Relaxed crystal structures

Cs2AuAs (Cmcm), relaxed in PBE:
{"group": "Cmcm", "cell": {"a": 11.236, "b": 7.838, "c": 7.03}, "sites": [["Cs", "8g", 0.1702, 0.658, 0.25], ["Au", "4a", 0, 0, 0], ["As", "4c", 0, 0.2312, 0.25]]}

Cs2HfTe3 (C2/m), relaxed in PBE:
{"group": "C2/m", "cell": {"a": 13.166, "b": 9.135, "c": 11.107, "beta": 96.96}, "sites": [["Cs", "4i", 0.3876, 0, 0.1813], ["Cs", "4i", 0.8294, 0, 0.4149], ["Hf", "4i", 0.0581, 0, 0.1569], ["Te", "8j", 0.1078, 0.2372, 0.2938], ["Te", "4i", 0.1482, 0, -0.0608]]}

CsPrTe2 (R-3m), relaxed in PBE:
{"group": "R-3m", "cell": {"a": 4.709, "c": 26.87}, "sites": [["Cs", "3a", 0, 0, 0], ["Pr", "3b", 0, 0, 0.5], ["Te", "6c", 0, 0, 0.2321]]}

NaPrTe2 (R-3m), relaxed in PBE:
{"group": "R-3m", "cell": {"a": 4.579, "c": 22.723}, "sites": [["Na", "3a", 0, 0, 0], ["Pr", "3b", 0, 0, 0.5], ["Te", "6c", 0, 0, 0.247]]}

CsLaTe2 (P63/mmc), relaxed in PBE:
{"group": "P6_3/mmc", "cell": {"a": 4.775, "c": 17.843}, "sites": [["La", "2a", 0, 0, 0], ["Cs", "2d", "1/3", "2/3", 0.75], ["Te", "4f", "1/3", "2/3", 0.098]]}
